Relaxed surfaces of CsCuHfS3 (Pnma)

Miller indices refer to the conventional cell with roughly a = 15.9 Å, b = 3.8 Å, c = 10.0 Å. A slab's termination, or an adsorbate's site, needn't be the most stable one. Unless it was free, the lattice is the bulk crystal's, which may come from another functional.

A (100) slab (4 Cs, 4 Cu, 4 Hf and 12 S atoms), relaxed in r2SCAN:
24
Lattice="3.7789 0 0 0 9.9818 0 0 0 31.6411" pbc="T T F"
Cs 2.834 5.271 8.527
S 0.945 7.568 10.097
S 2.834 0.691 10.596
S 0.945 3.781 10.731
Hf 2.834 8.305 11.678
Cu 0.945 5.951 11.752
Hf 0.945 1.66 12.048
Cu 2.834 4.073 12.108
S 2.834 6.253 13.098
S 0.945 9.278 13.152
S 2.834 2.385 13.658
Cs 0.945 4.676 15.575
Cs 2.834 9.667 16.066
S 0.945 7.376 17.983
S 0.945 1.262 18.543
S 2.834 4.287 18.489
Cu 0.945 9.064 19.533
Hf 2.834 6.651 19.593
Cu 2.834 0.96 19.889
Hf 0.945 3.314 19.963
S 2.834 8.772 20.91
S 0.945 5.682 21.045
S 2.834 2.577 21.544
Cs 0.945 0.28 23.114

A (101) slab (8 Cs, 8 Cu, 8 Hf and 24 S atoms), relaxed in r2SCAN:
48
Lattice="3.7789 0 0 0 18.6366 0 0 0 32.4371" pbc="T T F"
S 0.945 6.953 8.164
Cu 2.834 6.018 8.791
Cu 0.945 15.239 8.876
S 0.945 17.495 9.033
S 2.834 14.237 9.439
Cs 0.945 11.306 9.525
Cs 0.945 2.292 10.015
Hf 2.834 16.582 10.458
Hf 0.945 6.897 10.648
S 2.834 8.684 10.753
S 2.834 5.158 10.924
S 2.834 0.15 11.902
S 0.945 15.897 12.134
S 0.945 10.793 13.071
S 0.945 7.301 13.277
Hf 2.834 9.072 13.354
Hf 0.945 18.084 13.559
Cs 2.834 13.647 13.983
S 0.945 1.726 14.535
Cs 2.834 4.65 14.487
S 2.834 17.134 14.996
Cu 0.945 10.331 15.334
Cu 2.834 0.741 15.517
S 2.834 9.028 15.827
S 0.945 12.357 16.61
Cu 0.945 2.007 16.92
Cu 2.834 11.054 17.103
S 0.945 4.252 17.441
S 2.834 1.022 17.902
Cs 0.945 16.735 17.95
Cs 0.945 7.738 18.454
Hf 2.834 3.301 18.878
Hf 0.945 12.313 19.083
S 2.834 14.084 19.161
S 2.834 10.592 19.366
S 2.834 5.488 20.303
S 0.945 2.598 20.535
S 0.945 16.227 21.514
S 0.945 12.701 21.684
Hf 2.834 14.488 21.789
Hf 0.945 4.803 21.979
Cs 2.834 0.456 22.422
Cs 2.834 10.079 22.912
S 0.945 7.148 22.998
S 2.834 3.89 23.404
Cu 2.834 6.146 23.561
Cu 0.945 15.367 23.646
S 2.834 14.433 24.273

A (210) slab (12 Cs, 12 Cu, 12 Hf and 36 S atoms), relaxed in r2SCAN:
72
Lattice="9.9818 0 0 0 17.4587 0 0 0 26.439" pbc="T T F"
S 7.349 5.138 8.263
S 7.623 13.867 8.263
S 3.667 6.74 8.375
S 1.324 15.469 8.375
Cs 4.652 3.128 8.5
Cs 0.339 11.858 8.5
Cu 5.738 6.377 9.144
Cu 9.235 15.106 9.144
S 9.534 7.933 9.313
S 5.438 16.662 9.313
Hf 1.626 6.803 9.62
Hf 3.365 15.532 9.62
Cs 0.007 1.318 10.086
Cs 4.984 10.047 10.086
S 0.717 4.68 10.165
S 4.274 13.409 10.165
Hf 8.234 5.817 10.347
Hf 6.739 14.546 10.347
Cu 4.123 6.234 11.043
Cu 0.867 14.963 11.043
S 6.316 7.124 11.242
S 8.657 15.853 11.242
S 7.543 3.576 11.468
S 7.43 12.305 11.468
S 3.779 4.065 11.806
S 2.393 7.529 11.777
S 1.212 12.795 11.806
S 2.598 16.258 11.777
Cs 5.313 0.949 12.277
Cu 5.936 4.976 12.316
Cs 9.659 9.678 12.277
Cu 9.037 13.705 12.316
Hf 1.683 5.118 12.688
Hf 3.308 13.847 12.688
S 9.328 6.25 12.965
S 5.645 14.979 12.965
S 0.654 3.029 13.474
S 4.337 11.759 13.474
Hf 8.299 4.162 13.751
Hf 6.673 12.891 13.751
Cu 4.046 4.303 14.123
Cu 0.945 13.033 14.123
Cs 4.668 8.331 14.162
Cs 0.323 17.06 14.162
S 6.203 5.214 14.633
S 8.77 13.943 14.633
S 7.589 1.751 14.662
S 7.384 10.48 14.662
S 2.439 5.704 14.971
S 2.552 14.433 14.971
S 3.666 2.156 15.197
S 1.325 10.885 15.197
Cu 5.858 3.046 15.396
Cu 9.114 11.775 15.396
Hf 1.748 3.462 16.092
Hf 3.243 12.192 16.092
S 9.265 4.6 16.274
S 5.707 13.329 16.274
Cs 9.975 7.962 16.353
Cs 4.998 16.691 16.353
Hf 8.356 2.477 16.819
Hf 6.617 11.206 16.819
S 0.447 1.346 17.126
S 4.543 10.076 17.126
Cu 4.244 2.903 17.295
Cu 0.747 11.632 17.295
Cs 5.33 6.151 17.939
Cs 9.643 14.881 17.939
S 6.315 2.54 18.064
S 8.658 11.269 18.064
S 2.633 4.142 18.176
S 2.358 12.871 18.176

A (100) slab (8 Cs, 8 Cu, 8 Hf and 24 S atoms), relaxed in r2SCAN:
48
Lattice="7.5578 0 0 0 9.9818 0 0 0 32.5951" pbc="T T F"
Cs 1 0.253 8.569
Cs 6.569 5.269 8.962
S 0.944 7.558 10.565
S 4.731 7.588 10.573
S 2.856 0.699 11.113
S 6.607 0.704 11.1
S 0.963 3.744 11.157
S 4.704 3.773 11.184
Cu 0.954 5.914 12.186
Cu 4.721 5.937 12.188
Hf 2.852 8.264 12.155
Hf 6.603 8.273 12.171
Cu 2.828 4.062 12.543
Cu 6.619 4.05 12.523
Hf 0.949 1.714 12.579
Hf 4.728 1.726 12.556
S 2.832 6.226 13.55
S 6.624 6.219 13.55
S 0.951 9.285 13.619
S 4.725 9.289 13.628
S 2.84 2.416 14.156
S 6.617 2.415 14.152
Cs 0.946 4.711 16.066
Cs 4.724 4.709 16.058
Cs 2.832 9.702 16.529
Cs 6.613 9.7 16.537
S 0.939 7.407 18.439
S 4.72 7.406 18.443
S 0.947 1.235 19.045
S 4.713 1.228 19.046
S 2.828 4.294 18.976
S 6.612 4.298 18.967
Hf 2.83 6.705 20.016
Hf 6.608 6.717 20.039
Cu 4.717 9.041 20.072
Cu 0.951 9.053 20.052
Cu 2.825 0.923 20.409
Cu 6.615 0.946 20.407
Hf 0.927 3.273 20.441
Hf 4.734 3.282 20.424
S 2.816 8.735 21.438
S 6.632 8.764 21.411
S 0.923 5.69 21.482
S 4.73 5.695 21.495
S 2.835 2.567 22.03
S 6.606 2.597 22.022
Cs 4.768 0.278 23.633
Cs 2.778 5.244 24.026
